Relaxed point defects in AgGaTe2 (P-4m2)

Each is one defect in a periodic cell, named by the atoms that it adds and removes. Nearby atoms may have rearranged, and its site needn't be the most stable one. Unless it was free, the lattice is the bulk crystal's, which may come from another functional.

One Te vacancy (Ag12Ga12Te23, charge +2), relaxed in r2SCAN+rVV10:
47
Lattice="-4.3058 -8.6115 -6.5095 4.3058 -8.6115 6.5095 -8.6115 4.3058 6.5095" pbc="T T T"
Ga -7.107 -6.46 -2.853
Te -2.324 -12.917 -1.813
Te -6.361 -8.618 -1.669
Te -2.129 -8.648 -1.652
Te -6.367 -4.286 -1.687
Te -2.12 -4.256 -1.649
Ag -8.514 -4.351 0.048
Ag -4.239 -8.582 0.093
Ag -4.249 -4.326 0.075
Ag 0.005 -8.791 0.164
Ag 0.017 -4.12 0.157
Te -0.019 -6.456 1.608
Te -0.051 -11.036 1.724
Te -4.341 -10.781 1.676
Te -8.568 -6.504 1.702
Te -4.293 -6.449 1.736
Te -8.499 -2.155 1.691
Te -4.299 -2.158 1.725
Te -0.007 -1.887 1.735
Ga -6.499 -10.755 3.217
Ga -2.224 -10.753 3.222
Ga -2.116 -6.451 3.232
Ga -10.722 -6.439 3.194
Ga -6.433 -6.454 3.282
Ga -6.385 -2.162 3.329
Ga -2.166 -2.164 3.252
Ga -10.156 -2.15 3.654
Te 2.011 -8.606 4.701
Te -6.326 -12.9 4.773
Te -6.343 -8.634 4.792
Te -2.135 -8.615 4.765
Te -6.511 -4.32 4.846
Te -2.147 -4.309 4.784
Te -6.493 0.012 4.843
Ag -8.666 -8.209 5.994
Ag -4.308 -4.282 6.449
Ag -4.278 -0.004 6.443
Ag -0.04 -8.666 6.525
Ag -4.22 -8.593 6.541
Ag -0.058 -4.316 6.552
Te -0.136 -6.497 8.182
Te -4.347 -6.423 8.172
Te -4.31 -2.151 8.165
Ga -6.473 -6.471 9.698
Ga -6.47 -2.147 9.661
Ga -2.268 -6.472 9.776
Ag -4.333 -4.716 12.512

One Te vacancy (Ag12Ga12Te23, charge -2), loosely relaxed in r2SCAN+rVV10:
47
Lattice="-4.3058 -8.6115 -6.5095 4.3058 -8.6115 6.5095 -8.6115 4.3058 6.5095" pbc="T T T"
Ga -5.811 -6.463 -3.881
Ga -2.738 -6.456 -3.671
Ga -2.14 -10.677 -3.138
Te -6.412 -8.489 -1.774
Te -6.415 -4.448 -1.788
Te -2.305 -12.945 -1.704
Te -2.067 -8.552 -1.673
Te -2.069 -4.367 -1.682
Ag -4.281 -8.687 -0.064
Ag -8.548 -8.574 -0.064
Ag -4.284 -4.243 -0.08
Ag -8.377 -4.241 0.114
Ag 0.007 -4.111 0.138
Ag -0.003 -8.81 0.165
Te -4.327 -6.467 1.645
Te -0.007 -6.457 1.65
Te -4.325 -10.766 1.731
Te -0.041 -11.005 1.805
Te -8.627 -6.486 1.758
Te -4.293 -2.2 1.755
Te -8.647 -2.143 1.795
Te 0.003 -1.935 1.809
Ga -2.185 -6.457 3.212
Ga 2.128 -6.474 3.244
Ga -6.498 -2.129 3.233
Ga -6.464 -10.791 3.277
Ga -6.436 -6.448 3.266
Ga -2.212 -10.866 3.37
Ga 2.13 -10.855 3.371
Ga -2.191 -2.057 3.362
Te -6.333 -8.628 4.84
Te -2.134 -8.605 4.768
Te 2.021 -8.6 4.822
Te -6.496 -4.305 4.827
Te -2.145 -4.308 4.779
Te -6.479 0.01 4.837
Te -6.311 -12.911 4.852
Ag -8.637 -8.388 6.218
Ag -4.314 -4.271 6.489
Ag -4.163 -8.628 6.638
Ag -0.106 -8.605 6.639
Ag -0.124 -4.396 6.65
Te -4.313 -2.122 8.233
Te -0.032 -6.496 8.315
Te -4.396 -6.395 8.263
Ga -2.174 -6.471 9.735
Ag -4.302 -4.546 12.732

One Te vacancy (Ag12Ga12Te23, charge +1, atomic moments summing to 0.6 μB), relaxed in r2SCAN+rVV10:
47
Lattice="-4.3058 -8.6115 -6.5095 4.3058 -8.6115 6.5095 -8.6115 4.3058 6.5095" pbc="T T T"
Ga -6.974 -6.469 -2.959
Te -2.331 -12.948 -1.805
Te -2.2 -8.69 -1.685
Te -6.404 -8.634 -1.665
Te -6.401 -4.285 -1.703
Te -2.181 -4.201 -1.68
Ag -0.076 -8.761 0.082
Ag -4.287 -8.59 0.091
Ag -8.533 -4.381 0.051
Ag -4.291 -4.325 0.06
Ag -0.055 -4.127 0.099
Te -0.005 -6.45 1.582
Te -0.048 -10.975 1.697
Te -4.348 -10.793 1.68
Te -8.572 -6.517 1.727
Te -4.299 -6.447 1.729
Te -8.426 -2.175 1.659
Te -4.232 -2.152 1.71
Te 0.027 -1.923 1.716
Ga -6.49 -10.76 3.23
Ga -2.209 -10.75 3.213
Ga 2.109 -10.752 3.223
Ga -10.728 -6.464 3.241
Ga -2.095 -6.452 3.205
Ga -2.111 -2.164 3.246
Ga -6.428 -6.446 3.292
Ga -6.331 -2.163 3.271
Ga -9.785 -2.148 3.918
Te 1.989 -8.58 4.702
Te -6.348 -12.904 4.794
Te -6.356 -8.632 4.805
Te -2.175 -8.606 4.752
Te -6.518 -4.298 4.84
Te -2.163 -4.314 4.772
Te -6.513 -0.008 4.831
Ag -8.683 -8.23 6.026
Ag -0.076 -8.662 6.506
Ag -4.326 -4.281 6.456
Ag -0.075 -4.332 6.544
Ag -4.319 -0.002 6.457
Ag -4.246 -8.575 6.58
Te -0.142 -6.503 8.184
Te -4.356 -6.404 8.206
Te -4.3 -2.149 8.173
Ga -6.473 -2.149 9.668
Ga -2.258 -6.475 9.795
Ag -4.364 -4.688 12.539

One Te vacancy (Ag12Ga12Te23, charge -1, atomic moments summing to 0.7 μB), relaxed in r2SCAN+rVV10:
47
Lattice="-4.3058 -8.6115 -6.5095 4.3058 -8.6115 6.5095 -8.6115 4.3058 6.5095" pbc="T T T"
Ga -5.737 -6.461 -3.446
Ga -2.789 -6.452 -3.392
Ga -2.174 -10.682 -3.192
Te -2.338 -12.928 -1.756
Te -2.111 -8.573 -1.66
Te -6.497 -8.538 -1.692
Te -6.441 -4.369 -1.685
Te -2.058 -4.346 -1.682
Ag -4.319 -8.656 -0.059
Ag -4.249 -4.232 -0.066
Ag -0.003 -8.791 0.162
Ag -8.501 -4.223 0.154
Ag 0.041 -4.115 0.157
Te -0.01 -6.458 1.648
Te -4.308 -6.447 1.64
Te -4.278 -10.754 1.719
Te -8.643 -6.471 1.737
Te -0.007 -11.02 1.774
Te -4.389 -2.185 1.775
Te -8.837 -2.124 1.826
Te -0.057 -1.903 1.792
Ga -6.437 -10.782 3.245
Ga -2.179 -6.461 3.228
Ga -6.437 -6.44 3.232
Ga -6.613 -2.145 3.25
Ga -2.249 -2.078 3.35
Ga -2.17 -10.837 3.351
Te -6.274 -12.933 4.785
Te 2.019 -8.65 4.752
Te -6.33 -8.612 4.791
Te -2.116 -8.606 4.797
Te -6.531 -4.316 4.822
Te -2.14 -4.308 4.795
Te -6.505 0.023 4.806
Ag -8.658 -8.216 6.049
Ag -4.328 -4.298 6.453
Ag -4.363 0.015 6.507
Ag -4.206 -8.66 6.601
Ag -0.052 -8.598 6.636
Ag -0.091 -4.386 6.653
Te -4.244 -6.423 8.213
Te -4.295 -2.159 8.211
Te 0.249 -6.492 8.319
Ga -1.997 -6.482 9.69
Ga -6.461 -2.178 9.729
Ga -6.396 -6.557 9.779
Ag -4.284 -4.735 12.548

One Ga vacancy (Ag12Ga11Te24, charge -3), relaxed in r2SCAN+rVV10:
47
Lattice="-4.3058 -8.6115 -6.5095 4.3058 -8.6115 6.5095 -8.6115 4.3058 6.5095" pbc="T T T"
Ag -4.341 -8.501 -6.393
Ga -6.384 -6.446 -3.377
Ga -2.162 -10.704 -3.125
Te -2.172 -4.411 -1.864
Te -2.152 -8.511 -1.85
Te -2.116 -12.943 -1.692
Te -6.446 -8.587 -1.724
Te -6.493 -4.325 -1.717
Ag -0.101 -8.669 -0.094
Ag -4.191 -8.643 -0.07
Ag -4.221 -4.261 -0.099
Ag -0.139 -4.253 -0.09
Ag -4.287 -12.916 0.009
Ag -8.609 -8.595 -0.022
Ag -0.006 -13.027 0.098
Ag -8.568 -4.197 0.097
Te 0.001 -6.461 1.63
Te -4.336 -10.746 1.717
Te 0.006 -10.748 1.71
Te -8.633 -6.464 1.725
Te -4.321 -6.449 1.651
Te -4.285 -2.164 1.693
Te 0.039 -2.18 1.707
Te 0.135 -15.066 1.875
Te -8.741 -2.145 1.853
Ga -6.53 -2.138 3.126
Ga -2.141 -10.793 3.248
Ga -2.149 -6.462 3.193
Ga 2.116 -6.456 3.25
Ga -2.121 -2.117 3.223
Ga -6.467 -10.771 3.312
Ga -6.463 -6.459 3.255
Ga 2.114 -10.823 3.386
Te -2.164 -8.601 4.778
Te 2.18 -8.578 4.814
Te -6.45 -4.283 4.781
Te -2.129 -4.304 4.771
Te -6.478 -0.013 4.799
Te -6.469 -12.923 4.869
Te -6.436 -8.603 4.855
Ag 0.001 -8.608 6.499
Ag -4.295 -4.31 6.496
Ag -4.24 -8.706 6.606
Te -0.054 -6.459 8.231
Te -4.362 -6.444 8.235
Te -4.306 -2.145 8.224
Ga -2.207 -6.455 9.786

One Ga vacancy (Ag12Ga11Te24, charge -2, atomic moments summing to 0.7 μB), relaxed in r2SCAN+rVV10:
47
Lattice="-4.3058 -8.6115 -6.5095 4.3058 -8.6115 6.5095 -8.6115 4.3058 6.5095" pbc="T T T"
Ga -6.416 -6.459 -3.358
Ga -2.147 -10.693 -3.17
Te -2.153 -8.512 -1.845
Te -2.174 -4.392 -1.844
Te -2.119 -12.928 -1.714
Te -6.448 -8.596 -1.721
Te -6.49 -4.328 -1.72
Ag -0.105 -8.678 -0.083
Ag -4.202 -8.647 -0.07
Ag -4.236 -4.27 -0.089
Ag -0.132 -4.261 -0.073
Ag -4.283 -12.911 0.001
Ag -8.611 -8.583 -0.015
Ag -0.045 -17.081 0.116
Ag -0.019 -13.06 0.089
Ag -8.567 -4.129 0.099
Te -4.316 -6.456 1.649
Te 0.005 -6.47 1.634
Te 0.001 -10.781 1.682
Te -4.333 -10.748 1.71
Te -8.608 -6.428 1.703
Te -4.294 -2.164 1.683
Te 0.025 -2.153 1.684
Te 0.139 -15.062 1.914
Te -8.772 -2.14 1.925
Ga -6.519 -2.141 3.145
Ga -2.151 -10.795 3.247
Ga -2.155 -6.457 3.201
Ga 2.131 -6.457 3.238
Ga -2.139 -2.12 3.223
Ga -6.464 -10.768 3.304
Ga -6.448 -6.453 3.26
Ga 2.129 -10.823 3.352
Te -2.157 -8.609 4.774
Te 2.18 -8.585 4.8
Te -6.448 -4.286 4.795
Te -2.127 -4.301 4.77
Te -6.475 -0.013 4.809
Te -6.469 -12.91 4.872
Te -6.44 -8.606 4.853
Ag 0.004 -8.605 6.497
Ag -4.293 -4.327 6.506
Ag -4.25 -8.753 6.602
Te -4.336 -6.476 8.225
Te -0.054 -6.455 8.22
Te -4.297 -2.148 8.211
Ga -2.191 -6.456 9.799

One interstitial Te atom (Ag12Ga12Te25, charge -2), loosely relaxed in r2SCAN+rVV10:
49
Lattice="-4.3058 -8.6115 -6.5095 4.3058 -8.6115 6.5095 -8.6115 4.3058 6.5095" pbc="T T T"
Ga -2.265 -10.677 -3.361
Ga -6.554 -6.439 -3.387
Te -3.059 -7.904 -3.176
Te -2.4 -4.293 -1.952
Te -2.172 -13.036 -1.909
Te -6.468 -8.626 -1.814
Te -6.591 -4.326 -1.76
Te -2.15 -9.635 -0.935
Ag -4.409 -4.274 -0.098
Ag -4.192 -12.956 -0.049
Ag -8.571 -8.611 -0.008
Ag -8.701 -4.299 0.032
Ag -4.56 -8.68 0.157
Ag -0.268 0.038 0.15
Te -0.272 -14.801 1.455
Te -0.035 -2.344 1.474
Te -0.016 -10.51 1.631
Te -4.291 -6.432 1.619
Te 0.029 -6.428 1.632
Te -4.119 -2.117 1.569
Te -8.607 -6.459 1.719
Te -8.391 -2.133 1.667
Te -4.439 -10.884 1.794
Ga -6.23 -2.145 3.07
Ga -2.151 -10.792 3.191
Ga 2.054 -10.743 3.245
Ga -6.416 -6.494 3.209
Ga -2.11 -6.49 3.163
Ga -2.03 -2.193 3.163
Ga -6.528 -10.867 3.37
Ga -9.468 -2.321 4.233
Te -2.236 -8.614 4.725
Te -6.189 -4.307 4.687
Te -2.052 -4.342 4.722
Te -6.467 -8.618 4.811
Te 2.087 -8.635 4.755
Te -6.417 -0.066 4.778
Te -6.635 -12.987 4.95
Ag -8.475 -3.925 6.045
Ag -8.802 -0.119 6.149
Ag -8.717 -8.259 6.348
Ag -0.089 -8.532 6.426
Ag -4.323 -8.587 6.533
Ag -4.109 -4.349 6.535
Te -4.366 -6.459 8.247
Te -0.176 -6.453 8.21
Te -4.28 -2.184 8.193
Ga -6.468 -2.261 9.714
Ga -2.249 -6.472 9.822

One interstitial Te atom (Ag12Ga12Te25, charge -1, atomic moments summing to 0.6 μB), loosely relaxed in r2SCAN+rVV10:
49
Lattice="-4.3058 -8.6115 -6.5095 4.3058 -8.6115 6.5095 -8.6115 4.3058 6.5095" pbc="T T T"
Ga -6.658 -6.481 -3.353
Te -3.162 -7.822 -3.3
Ga -2.15 -10.901 -3.241
Te -2.181 -13.114 -1.766
Te -6.457 -8.672 -1.789
Te -2.246 -4.157 -1.781
Te -6.549 -4.38 -1.718
Te -1.988 -9.528 -1.04
Ag -4.375 -4.381 -0.057
Ag -8.574 -8.545 -0.033
Ag -4.432 -8.768 0.08
Ag -8.677 -4.256 0.051
Ag -0.138 -0.096 0.167
Te -0.47 -14.869 1.38
Te -4.295 -6.525 1.633
Te 0.072 -2.429 1.587
Te -4.071 -2.168 1.557
Te -8.261 -2.03 1.584
Te -0.088 -10.57 1.65
Te 0.022 -6.655 1.747
Te -8.605 -6.428 1.724
Te -4.415 -10.918 1.783
Ga -6.15 -2.122 3.114
Ga -2.178 -10.859 3.223
Ga 2.005 -10.71 3.201
Ga -6.427 -6.452 3.216
Ga -2.164 -6.527 3.215
Ga -2.011 -2.237 3.186
Ga -6.518 -10.831 3.336
Ga -9.762 -2.05 3.748
Te -6.305 -4.252 4.715
Te -2.183 -8.668 4.753
Te 2.163 -8.669 4.791
Te -6.45 -8.594 4.79
Te -2.122 -4.37 4.754
Te -6.433 -0.046 4.791
Te -6.581 -12.944 4.93
Ag -8.671 -3.265 5.678
Ag -0.024 -8.573 6.429
Ag -8.63 -8.287 6.378
Ag -8.689 -0.355 6.373
Ag -4.295 -8.461 6.467
Ag 0.007 -4.415 6.5
Ag -4.223 -4.268 6.535
Te -0.259 -6.523 8.235
Te -4.418 -6.403 8.233
Te -4.287 -2.113 8.199
Ga -2.325 -6.457 9.837
Ga -6.409 -2.284 9.762

One interstitial Ag atom (Ag13Ga12Te24, charge +1), relaxed in r2SCAN+rVV10:
49
Lattice="-4.3058 -8.6115 -6.5095 4.3058 -8.6115 6.5095 -8.6115 4.3058 6.5095" pbc="T T T"
Ag -4.291 -8.615 -6.27
Ag -4.237 -8.626 -3.254
Ga -6.559 -6.391 -3.268
Te -2.203 -12.911 -1.673
Te -6.636 -8.613 -1.706
Te -1.893 -8.598 -1.65
Te -6.473 -4.275 -1.699
Te -2.176 -4.295 -1.672
Ag -4.28 -8.626 -0.251
Ag -8.647 -4.281 -0.063
Ag -4.354 -12.873 0.039
Ag -4.328 -4.356 0.025
Te -4.312 -6.538 1.642
Te -4.349 -2.168 1.646
Te -0.036 -14.873 1.678
Te -4.334 -10.696 1.664
Te -8.613 -6.402 1.687
Te -0.017 -2.367 1.666
Te -8.623 -2.151 1.671
Te -0.001 -10.829 1.763
Te 0.013 -6.409 1.757
Ga -2.205 -10.742 3.242
Ga -6.441 -6.472 3.217
Ga -2.191 -6.463 3.239
Ga -6.475 -2.16 3.223
Ga -2.238 -2.219 3.234
Ga -6.458 -10.778 3.253
Ga 2.162 -10.745 3.298
Ga -10.725 -6.489 3.265
Ga 2.165 -6.473 3.312
Ga -10.728 -2.101 3.257
Te -6.342 0.005 4.746
Te -6.529 -12.903 4.837
Te -6.377 -8.61 4.772
Te -2.117 -8.601 4.791
Te -6.463 -4.314 4.762
Te -2.183 -4.326 4.816
Te 2.224 -8.612 4.868
Ag -8.573 -8.435 6.313
Ag -8.528 -0.201 6.295
Ag -4.243 -8.605 6.513
Ag 0.032 -8.607 6.49
Ag -4.345 -4.35 6.488
Ag -8.356 -4.317 6.747
Ag -4.422 -0.029 6.717
Te -4.336 -6.474 8.224
Te -0.06 -6.443 8.173
Te -4.324 -2.231 8.246
Ga -2.185 -6.412 9.761

One interstitial Ga atom (Ag12Ga13Te24, charge +3), relaxed in r2SCAN+rVV10:
49
Lattice="-4.3058 -8.6115 -6.5095 4.3058 -8.6115 6.5095 -8.6115 4.3058 6.5095" pbc="T T T"
Ag -4.298 -8.605 -6.463
Ga -6.682 -6.269 -3.278
Ga -4.27 -8.618 -3.228
Te -6.522 -8.619 -1.813
Te -2.03 -8.613 -1.774
Te -6.425 -4.238 -1.668
Te -2.237 -12.983 -1.64
Te -2.037 -4.235 -1.605
Ag -8.603 -4.263 -0.057
Ag -4.282 -8.622 -0.012
Ag -4.243 -4.358 -0.027
Ag -8.665 -8.678 0.184
Ag 0.119 -8.618 0.284
Te -8.518 -6.419 1.629
Te -4.37 -2.179 1.604
Te -8.564 -2.111 1.62
Te -4.34 -10.765 1.687
Te -4.301 -6.468 1.675
Te 0 -15 1.816
Te -0.004 -10.89 1.761
Te 0.011 -6.345 1.762
Te 0.019 -2.232 1.798
Ga -2.203 -10.733 3.239
Ga -6.422 -6.488 3.245
Ga -2.183 -6.481 3.247
Ga -2.356 -2.347 3.242
Ga -6.464 -2.17 3.221
Ga -6.472 -10.766 3.258
Ga 2.173 -10.739 3.284
Ga -10.545 -6.65 3.252
Ga -10.557 -1.96 3.274
Te -6.222 0.011 4.708
Te -6.465 -12.901 4.828
Te -6.409 -8.617 4.79
Te -2.124 -8.606 4.779
Te 2.157 -8.617 4.848
Te -6.648 -4.314 4.761
Te -2.324 -4.378 4.859
Ag -8.605 -8.505 6.344
Ag -8.351 -0.133 6.348
Ag -4.251 -8.556 6.475
Ag -0.005 -8.594 6.502
Ag -4.545 -4.359 6.473
Ag -0.15 -4.248 6.475
Te -0.108 -6.415 8.127
Te -4.344 -6.462 8.216
Te -4.313 -2.255 8.234
Ga -2.205 -6.396 9.748
Ga -6.426 -2.192 9.798

One interstitial Ga atom (Ag12Ga13Te24, charge +2, atomic moments summing to 0.6 μB), relaxed in r2SCAN+rVV10:
49
Lattice="-4.3058 -8.6115 -6.5095 4.3058 -8.6115 6.5095 -8.6115 4.3058 6.5095" pbc="T T T"
Ag -4.3 -8.612 -6.448
Ga -6.656 -6.294 -3.281
Ga -4.275 -8.618 -3.231
Te -6.551 -8.613 -1.789
Te -2.016 -8.613 -1.751
Te -2.199 -13.002 -1.66
Te -6.465 -4.236 -1.68
Te -2.108 -4.221 -1.63
Ag -4.286 -8.622 -0.044
Ag -4.296 -4.359 -0.018
Ag -8.631 -4.272 -0.026
Ag 0.126 -8.621 0.237
Te -4.388 -2.178 1.621
Te -8.554 -2.114 1.646
Te -0.012 -10.861 1.741
Te -4.335 -10.754 1.69
Te -4.296 -6.479 1.676
Te -8.511 -6.429 1.659
Te 0.002 -6.373 1.731
Te -0.009 -14.977 1.785
Te 0.021 -2.258 1.776
Ga -2.197 -10.731 3.244
Ga -2.173 -6.482 3.244
Ga -2.334 -2.313 3.23
Ga -6.462 -2.165 3.241
Ga -6.465 -10.773 3.259
Ga 2.157 -10.733 3.276
Ga -10.574 -6.626 3.26
Ga -6.404 -6.478 3.255
Ga -10.592 -1.981 3.272
Te -6.29 0.017 4.742
Te -6.475 -12.909 4.824
Te -6.397 -8.62 4.791
Te -2.107 -8.604 4.784
Te 2.167 -8.616 4.84
Te -2.254 -4.371 4.834
Te -6.571 -4.312 4.78
Ag -8.448 -0.115 6.348
Ag -8.587 -8.515 6.364
Ag -4.242 -8.572 6.478
Ag 0.019 -8.595 6.518
Ag -4.449 -4.353 6.473
Ag -0.091 -4.243 6.478
Ag -4.371 -0.054 6.682
Te -0.113 -6.413 8.141
Te -4.349 -6.468 8.214
Te -4.309 -2.244 8.233
Ga -2.211 -6.411 9.749
Ga -6.444 -2.202 9.781

Te in place of one Ag atom (Ag11Ga12Te25, charge +1), loosely relaxed in r2SCAN+rVV10:
48
Lattice="-4.3058 -8.6115 -6.5095 4.3058 -8.6115 6.5095 -8.6115 4.3058 6.5095" pbc="T T T"
Ga -2.047 -10.822 -3.07
Ga -6.73 -6.439 -3.149
Ga -2.057 -6.378 -3.068
Te -2.113 -13.051 -1.669
Te -6.505 -4.258 -1.683
Te -6.475 -8.59 -1.65
Te -2.143 -8.599 -1.638
Te -2.178 -4.162 -1.645
Ag -4.297 -8.579 0.036
Ag -8.691 -4.314 -0.009
Ag -4.348 -4.27 0.032
Te -12.293 -4.257 0.724
Te -4.327 -10.783 1.625
Te -0.055 -10.822 1.615
Te -0.059 -6.363 1.632
Te -8.662 -6.453 1.725
Te -4.357 -6.432 1.703
Te -8.689 -2.159 1.702
Te -4.402 -2.079 1.663
Te -0.057 -14.825 2.047
Te -0.046 -2.306 2.019
Ga -6.529 -10.744 3.094
Ga -2.186 -10.761 3.194
Ga -2.184 -6.454 3.217
Ga -6.541 -2.15 3.242
Ga -6.498 -6.453 3.258
Ga -2.413 -2.139 3.366
Te -6.376 -12.96 4.533
Te 2.445 -8.623 4.64
Te -6.394 -8.663 4.73
Te -2.023 -8.622 4.743
Te -6.486 0.034 4.744
Te -6.464 -4.295 4.793
Te -2.141 -4.326 4.815
Ag 0.281 -8.674 6.261
Ag -8.516 -8.72 6.435
Ag -4.196 -8.726 6.379
Ag 0.029 -4.363 6.518
Ag -4.301 -4.349 6.488
Ag -4.366 0.063 6.479
Ag -8.598 0.162 6.465
Ag -8.571 -4.279 6.558
Te -4.399 -6.565 8.056
Te -0.051 -6.582 8.095
Te -4.373 -2.139 8.078
Ga -2.26 -6.536 9.574
Ga -6.511 -6.425 9.66
Ga -6.504 -2.198 9.66

Ag in place of one Te atom (Ag13Ga12Te23, charge +1), relaxed in r2SCAN+rVV10:
48
Lattice="-4.3058 -8.6115 -6.5095 4.3058 -8.6115 6.5095 -8.6115 4.3058 6.5095" pbc="T T T"
Ag -4.301 -7.838 -3.828
Ga -6.307 -6.395 -3.36
Ga -2.3 -6.398 -3.332
Ga -2.099 -10.76 -3.16
Te -2.301 -12.951 -1.694
Te -6.63 -8.574 -1.703
Te -2.032 -8.594 -1.651
Te -6.447 -4.317 -1.719
Te -2.038 -4.326 -1.687
Ag -4.346 -8.597 -0.209
Ag -4.247 -4.319 -0.092
Ag -8.543 -4.297 0.07
Ag 0.072 -8.725 0.246
Te -4.312 -6.481 1.625
Te -4.304 -10.68 1.674
Te -8.622 -6.467 1.732
Te 0.004 -6.4 1.686
Te -4.415 -2.224 1.714
Te -8.688 -2.135 1.715
Te 0.026 -10.992 1.773
Te -0.058 -1.994 1.851
Ga -2.189 -6.463 3.212
Ga -6.421 -6.44 3.232
Ga -2.183 -10.78 3.262
Ga -6.427 -10.748 3.253
Ga 2.156 -6.486 3.26
Ga -6.548 -2.157 3.282
Ga -2.328 -2.162 3.333
Te -6.359 -12.881 4.831
Te -6.327 -8.59 4.792
Te -2.098 -8.608 4.768
Te 2.083 -8.643 4.811
Te -6.547 -4.314 4.823
Te -2.184 -4.339 4.81
Te -6.432 0.027 4.795
Ag -8.621 -8.261 6.105
Ag -4.188 -8.609 6.543
Ag -4.365 -4.322 6.456
Ag -0.036 -8.648 6.593
Ag -0.112 -4.272 6.612
Ag -4.418 -0.051 6.643
Ag -8.499 0.151 6.593
Te 0.067 -6.455 8.21
Te -4.243 -6.435 8.217
Te -4.297 -2.222 8.254
Ga -6.382 -6.499 9.78
Ga -2.086 -6.421 9.766
Ag -4.298 -4.491 12.84

Ag in place of one Te atom (Ag13Ga12Te23, charge -1), relaxed in r2SCAN+rVV10:
48
Lattice="-4.3058 -8.6115 -6.5095 4.3058 -8.6115 6.5095 -8.6115 4.3058 6.5095" pbc="T T T"
Ga -6.459 -6.459 -3.682
Ga -2.086 -10.682 -3.15
Te -6.469 -8.506 -1.777
Te -6.489 -4.419 -1.791
Te -2.246 -12.926 -1.695
Te -2.02 -8.527 -1.685
Te -2.045 -4.371 -1.685
Ag -4.273 -8.601 -0.128
Ag -4.302 -4.32 -0.123
Ag -8.572 -8.598 -0.03
Ag -8.511 -4.316 0.063
Ag 0.021 -8.762 0.175
Ag 0.014 -4.163 0.155
Ag 0.043 -15.055 1.721
Te -4.342 -10.718 1.671
Te -8.595 -6.488 1.748
Te -4.325 -6.465 1.66
Te 0.004 -6.458 1.678
Te -4.197 -2.224 1.7
Te -8.379 -2.139 1.704
Te -0.047 -10.979 1.777
Te 0.069 -1.958 1.788
Ga -10.742 -2.138 2.954
Ga -2.178 -6.452 3.217
Ga -6.463 -10.773 3.254
Ga -2.241 -10.841 3.3
Ga -6.43 -6.451 3.277
Ga 2.143 -6.468 3.262
Ga -6.32 -2.147 3.272
Ga -2.121 -2.081 3.315
Ga 2.105 -10.843 3.351
Te -6.397 -8.634 4.835
Te -2.145 -8.618 4.753
Te 2.066 -8.61 4.827
Te -6.478 -4.31 4.838
Te -2.147 -4.295 4.778
Te -6.404 -12.885 4.856
Te -6.477 -0.004 4.854
Ag -8.639 -8.592 6.374
Ag -4.301 -4.291 6.493
Ag -0.073 -8.65 6.58
Ag -4.228 -8.584 6.558
Ag -0.07 -4.321 6.584
Te -0.276 -6.482 8.218
Te -4.317 -2.141 8.226
Te -4.43 -6.418 8.251
Ga -2.309 -6.461 9.824
Ag -4.332 -4.325 12.914

Ag in place of one Te atom (Ag13Ga12Te23, charge -3), relaxed in r2SCAN+rVV10:
48
Lattice="-4.3058 -8.6115 -6.5095 4.3058 -8.6115 6.5095 -8.6115 4.3058 6.5095" pbc="T T T"
Ag -4.308 -7.813 -4.914
Ga -6.231 -6.485 -3.597
Ga -2.39 -6.474 -3.604
Ga -2.15 -10.742 -3.101
Te -6.511 -8.569 -1.695
Te -2.088 -8.505 -1.695
Te -6.552 -4.396 -1.708
Te -2.132 -4.431 -1.703
Te -1.934 -12.978 -1.606
Ag -4.295 -8.636 -0.064
Ag -4.338 -4.283 -0.075
Ag -4.172 -12.983 -0.011
Ag -8.73 -4.296 -0.031
Ag 0.016 -8.786 0.076
Ag -8.657 -8.578 0.052
Ag -0.035 -4.2 0.094
Ag -0.039 -13.783 1.523
Te -0.062 -11.052 1.696
Te -4.285 -10.782 1.693
Te -4.266 -6.469 1.686
Te 0.04 -6.493 1.694
Te -8.53 -2.176 1.716
Te -0.006 -1.933 1.715
Te -8.607 -6.428 1.767
Te -4.256 -2.201 1.751
Ga -2.121 -6.474 3.246
Ga -2.174 -10.851 3.327
Ga -6.41 -10.788 3.273
Ga -6.416 -6.52 3.293
Ga 2.167 -6.505 3.332
Ga -6.438 -2.156 3.269
Ga -2.125 -2.111 3.329
Ga 2.082 -10.84 3.377
Te -2.128 -8.635 4.804
Te -6.432 -4.331 4.827
Te -2.068 -4.322 4.819
Te -6.495 0.011 4.829
Te -6.647 -12.905 4.861
Te -6.596 -8.676 4.881
Te 2.27 -8.659 4.901
Ag -8.632 -10.85 5.644
Ag -4.349 -8.659 6.472
Ag 0.046 -8.638 6.535
Ag -4.265 -4.352 6.528
Te -4.399 -6.505 8.244
Te -0.096 -6.485 8.239
Te -4.286 -2.167 8.216
Ga -2.221 -6.447 9.766

Ag in place of one Te atom (Ag13Ga12Te23, charge -2, atomic moments summing to 0.6 μB), loosely relaxed in r2SCAN+rVV10:
48
Lattice="-4.3058 -8.6115 -6.5095 4.3058 -8.6115 6.5095 -8.6115 4.3058 6.5095" pbc="T T T"
Ag -4.286 -7.813 -4.81
Ga -6.314 -6.485 -3.652
Ga -2.131 -10.761 -3.129
Te -6.484 -8.549 -1.734
Te -2.065 -8.541 -1.702
Te -6.538 -4.423 -1.744
Te -2.126 -4.413 -1.709
Te -1.981 -13.001 -1.619
Ag -4.279 -8.632 -0.078
Ag -4.34 -4.314 -0.073
Ag -4.192 -12.987 0.003
Ag -8.608 -8.585 0.028
Ag -8.69 -4.292 -0.024
Ag 0.031 -8.775 0.095
Ag -0.023 -4.201 0.091
Ag -0.014 -13.782 1.622
Te -0.053 -11.052 1.697
Te -4.297 -10.776 1.683
Te -4.311 -6.488 1.699
Te 0.009 -6.485 1.681
Te -8.488 -2.157 1.703
Te -4.246 -2.21 1.735
Te 0.024 -1.939 1.721
Te -8.614 -6.439 1.752
Ga -10.915 -2.173 2.909
Ga -2.154 -6.484 3.245
Ga -2.188 -10.853 3.311
Ga -6.416 -10.781 3.266
Ga -6.452 -6.511 3.304
Ga 2.14 -6.513 3.297
Ga -6.411 -2.154 3.271
Ga -2.123 -2.119 3.319
Ga 2.088 -10.826 3.354
Te -2.128 -8.645 4.797
Te -6.429 -4.327 4.837
Te -2.068 -4.324 4.809
Te -6.478 0.003 4.845
Te -6.629 -12.87 4.895
Te -6.594 -8.679 4.889
Te 2.245 -8.641 4.894
Ag -8.643 -10.848 5.672
Ag -4.34 -8.639 6.461
Ag 0.035 -8.635 6.545
Ag -4.249 -4.338 6.517
Te -4.407 -6.486 8.24
Te -0.168 -6.482 8.247
Te -4.297 -2.164 8.215
Ga -2.271 -6.44 9.807
